Relaxed structures: Fm-3m Rh(100) on C2/m Ni3Sn4(100)

6 cells of Rh(100) on 2 of Ni3Sn4(100), with [011] along [001]; the film is strained by +0.4% and −3.1% in the plane and +1.2% along its normal. The learned potential PET-MAD placed the film on the substrate, for up to three pairs of terminations. DFT then relaxed up to 6 Å on each side of the interface, with the rest of the substrate held and the rest of the film rigid, and the same atoms of each slab alone.

The interface (12 Ni, 42 Rh and 16 Sn atoms), relaxed in r2SCAN+rVV10:
70
Lattice="0 5.2005 0 -8.0812 0 0 0 0 38.4" pbc="T T F"
Sn -6.063 0.593 7.484
Sn -2.023 0.593 7.484
Sn -4.044 3.583 8.419
Sn -0.004 3.583 8.419
Ni -4.044 1.033 9.202
Ni -0.004 1.033 9.202
Ni -6.061 4.712 9.935
Ni -2.021 4.712 9.935
Sn -6.064 2.146 10.382
Sn -2.023 2.146 10.382
Sn -4.042 4.986 11.551
Sn -0.001 4.986 11.551
Ni -6.062 3.622 12.428
Ni -2.021 3.622 12.428
Sn -4.034 2.123 13.191
Sn -0.007 2.277 13.28
Sn -6.251 5.109 14.532
Sn -1.832 5.097 14.562
Ni -5.997 2.495 14.767
Ni -2.087 2.49 14.792
Ni -0.009 1.227 15.697
Ni -4.031 1.062 15.831
Sn -4.045 3.701 15.923
Sn -6.121 2.075 17.291
Sn -1.996 2.091 17.359
Sn -7.995 4.759 17.576
Ni -2.647 4.792 17.705
Ni -5.221 4.861 17.772
Rh -3.909 0.91 19.499
Rh -6.596 3.474 19.494
Rh -3.917 3.471 19.504
Rh -1.245 3.472 19.514
Rh -6.622 0.877 19.576
Rh -1.223 0.876 19.569
Rh -7.962 2.189 21.416
Rh -5.253 2.188 21.426
Rh -2.589 2.188 21.437
Rh -7.959 4.778 21.443
Rh -5.252 4.782 21.424
Rh -2.585 4.785 21.43
Rh -6.608 0.885 23.337
Rh -3.921 0.883 23.349
Rh -1.23 0.886 23.34
Rh -6.614 3.486 23.339
Rh -3.921 3.486 23.341
Rh -1.225 3.488 23.341
Rh -7.961 2.187 25.273
Rh -5.267 2.187 25.273
Rh -2.573 2.187 25.273
Rh -7.961 4.787 25.273
Rh -5.267 4.787 25.273
Rh -2.573 4.787 25.273
Rh -6.612 0.887 27.189
Rh -3.918 0.887 27.189
Rh -1.224 0.887 27.189
Rh -6.612 3.487 27.189
Rh -3.918 3.487 27.189
Rh -1.224 3.487 27.189
Rh -7.957 2.185 29.098
Rh -5.264 2.185 29.098
Rh -2.57 2.185 29.098
Rh -7.957 4.785 29.098
Rh -5.264 4.785 29.098
Rh -2.57 4.785 29.098
Rh -6.607 0.885 30.942
Rh -3.914 0.885 30.942
Rh -1.22 0.885 30.942
Rh -6.607 3.485 30.942
Rh -3.914 3.485 30.942
Rh -1.22 3.485 30.942

The strained slab of Fm-3m Rh(100) alone (42 Rh atoms), relaxed in r2SCAN+rVV10:
42
Lattice="0 5.2005 0 -8.0812 0 0 0 0 25.6" pbc="T T F"
Rh -6.604 0.884 7.102
Rh -3.91 0.884 7.102
Rh -1.217 0.884 7.102
Rh -6.604 3.484 7.102
Rh -3.91 3.484 7.102
Rh -1.217 3.484 7.102
Rh -7.951 2.184 8.958
Rh -5.258 2.184 8.959
Rh -2.564 2.184 8.959
Rh -7.951 4.784 8.958
Rh -5.258 4.784 8.959
Rh -2.564 4.784 8.959
Rh -6.605 0.884 10.869
Rh -3.911 0.884 10.869
Rh -1.217 0.884 10.869
Rh -6.605 3.484 10.869
Rh -3.911 3.484 10.869
Rh -1.217 3.484 10.869
Rh -7.952 2.184 12.801
Rh -5.258 2.184 12.801
Rh -2.565 2.184 12.801
Rh -7.952 4.785 12.801
Rh -5.258 4.785 12.801
Rh -2.565 4.785 12.801
Rh -6.603 0.884 14.717
Rh -3.909 0.884 14.717
Rh -1.216 0.884 14.717
Rh -6.603 3.485 14.717
Rh -3.909 3.485 14.717
Rh -1.216 3.485 14.717
Rh -7.949 2.182 16.626
Rh -5.255 2.182 16.626
Rh -2.561 2.182 16.626
Rh -7.949 4.783 16.626
Rh -5.255 4.783 16.626
Rh -2.561 4.783 16.626
Rh -6.599 0.882 18.471
Rh -3.905 0.882 18.471
Rh -1.212 0.882 18.471
Rh -6.599 3.482 18.471
Rh -3.905 3.482 18.471
Rh -1.212 3.482 18.471

The interface (12 Ni, 42 Rh and 16 Sn atoms), relaxed in r2SCAN+rVV10:
70
Lattice="0 5.2005 0 -8.0812 0 0 0 0 38.4" pbc="T T F"
Sn -6.062 3.26 7.462
Sn -2.022 3.26 7.462
Ni -4.043 2.052 8.379
Ni -0.002 2.052 8.379
Sn -6.061 0.588 9.044
Sn -2.021 0.588 9.044
Sn -4.042 3.597 10.259
Sn -0.001 3.597 10.259
Ni -4.043 0.982 10.804
Ni -0.002 0.982 10.804
Ni -6.062 4.711 11.573
Ni -2.021 4.711 11.573
Sn -6.064 2.104 12.088
Sn -2.023 2.104 12.088
Sn -4.009 5.024 13.271
Sn -0.033 5.024 13.271
Ni -6.061 3.628 14.017
Ni -2.021 3.646 14.072
Sn -3.926 2.271 14.93
Sn -0.114 2.271 14.929
Sn -6.06 0.025 15.896
Ni -6.061 2.511 16.297
Ni -2.021 3.13 16.577
Sn -2.019 0.771 17.629
Sn -7.788 3.626 17.777
Sn -4.333 3.626 17.78
Ni -7.408 1.005 17.871
Ni -4.713 1.008 17.872
Rh -6.068 2.334 19.669
Rh -6.054 4.938 19.722
Rh -3.342 2.305 19.776
Rh -0.719 2.307 19.763
Rh -3.336 4.944 19.783
Rh -0.688 4.946 19.789
Rh -7.401 1.04 21.647
Rh -4.721 1.036 21.649
Rh -7.388 3.631 21.631
Rh -4.734 3.63 21.632
Rh -2.019 3.629 21.645
Rh -2.019 1.031 21.709
Rh -6.061 2.332 23.553
Rh -3.377 2.332 23.565
Rh -0.664 2.333 23.566
Rh -6.061 4.931 23.553
Rh -3.373 4.93 23.563
Rh -0.666 4.93 23.561
Rh -7.408 1.03 25.49
Rh -4.714 1.03 25.49
Rh -2.021 1.03 25.49
Rh -7.408 3.63 25.49
Rh -4.714 3.63 25.49
Rh -2.021 3.63 25.49
Rh -6.059 2.33 27.406
Rh -3.365 2.33 27.406
Rh -0.671 2.33 27.406
Rh -6.059 4.93 27.406
Rh -3.365 4.93 27.406
Rh -0.671 4.93 27.406
Rh -7.405 1.028 29.316
Rh -4.711 1.028 29.316
Rh -2.017 1.028 29.316
Rh -7.405 3.628 29.316
Rh -4.711 3.628 29.316
Rh -2.017 3.628 29.316
Rh -6.055 2.327 31.16
Rh -3.361 2.327 31.16
Rh -0.667 2.327 31.16
Rh -6.055 4.928 31.16
Rh -3.361 4.928 31.16
Rh -0.667 4.928 31.16

The slab of C2/m Ni3Sn4(100) alone (12 Ni and 16 Sn atoms), relaxed in r2SCAN+rVV10:
28
Lattice="0 5.2005 0 -8.0812 0 0 0 0 24" pbc="T T F"
Sn -6.062 3.26 6.742
Sn -2.022 3.26 6.742
Ni -4.043 2.052 7.659
Ni -0.002 2.052 7.659
Sn -6.061 0.588 8.324
Sn -2.021 0.588 8.324
Sn -4.042 3.597 9.539
Sn -0.001 3.597 9.539
Ni -4.043 0.982 10.084
Ni -0.002 0.982 10.084
Ni -6.062 4.711 10.853
Ni -2.021 4.711 10.853
Sn -6.064 2.104 11.368
Sn -2.023 2.104 11.368
Sn -4.042 5.017 12.546
Sn -0.001 5.017 12.546
Ni -6.062 3.629 13.38
Ni -2.021 3.629 13.38
Sn -4.041 2.222 14.178
Sn -0.001 2.222 14.178
Sn -6.061 5.095 15.503
Sn -2.021 5.095 15.503
Ni -6.062 2.499 15.806
Ni -2.021 2.499 15.806
Ni -4.041 1 16.517
Ni 0 1 16.517
Sn -4.041 3.521 17.143
Sn 0 3.521 17.143

The interface (12 Ni, 42 Rh and 16 Sn atoms), relaxed in r2SCAN+rVV10:
70
Lattice="0 5.2005 0 -8.0812 0 0 0 0 38.4" pbc="T T F"
Sn -4.043 3.753 7.369
Sn -0.003 3.753 7.369
Ni -4.041 1.063 8.153
Ni 0 1.063 8.153
Ni -6.063 4.776 8.825
Ni -2.022 4.776 8.825
Sn -6.063 2.205 9.12
Sn -2.022 2.205 9.12
Sn -4.041 4.99 10.439
Sn -0.001 4.99 10.439
Ni -6.061 3.611 11.273
Ni -2.02 3.611 11.273
Sn -4.041 2.22 12.08
Sn 0 2.22 12.08
Sn -6.027 5.135 13.269
Sn -2.056 5.135 13.269
Ni -6.034 2.525 13.765
Ni -2.048 2.525 13.765
Ni -4.042 1.057 14.626
Ni -0.001 1.058 14.565
Sn -0.001 3.645 15.014
Sn -4.042 3.67 15.212
Sn -5.993 1.274 16.263
Sn -2.091 1.274 16.263
Ni -0.002 0.069 16.96
Ni -4.043 5.147 17.408
Sn -6.379 3.641 17.784
Sn -1.707 3.641 17.784
Rh -0.003 2.252 19.606
Rh -0.003 4.893 19.593
Rh -5.344 2.236 19.712
Rh -2.744 2.236 19.712
Rh -5.321 4.903 19.729
Rh -2.768 4.903 19.729
Rh -6.755 3.555 21.538
Rh -1.333 3.555 21.537
Rh -6.751 0.96 21.558
Rh -4.044 0.972 21.646
Rh -1.337 0.96 21.558
Rh -4.044 3.564 21.601
Rh -5.402 2.268 23.494
Rh -2.687 2.267 23.494
Rh -0.004 2.259 23.485
Rh -5.406 4.862 23.486
Rh -2.682 4.862 23.486
Rh -0.004 4.857 23.474
Rh -6.738 0.958 25.414
Rh -4.045 0.958 25.414
Rh -1.351 0.958 25.414
Rh -6.738 3.558 25.414
Rh -4.045 3.558 25.414
Rh -1.351 3.558 25.414
Rh -5.389 2.258 27.331
Rh -2.695 2.258 27.331
Rh -0.002 2.258 27.331
Rh -5.389 4.858 27.331
Rh -2.695 4.858 27.331
Rh -0.002 4.858 27.331
Rh -6.735 0.956 29.239
Rh -4.041 0.956 29.239
Rh -1.347 0.956 29.239
Rh -6.735 3.556 29.239
Rh -4.041 3.556 29.239
Rh -1.347 3.556 29.239
Rh -8.079 2.256 31.084
Rh -5.385 2.256 31.084
Rh -2.691 2.256 31.084
Rh -8.079 4.856 31.084
Rh -5.385 4.856 31.084
Rh -2.691 4.856 31.084
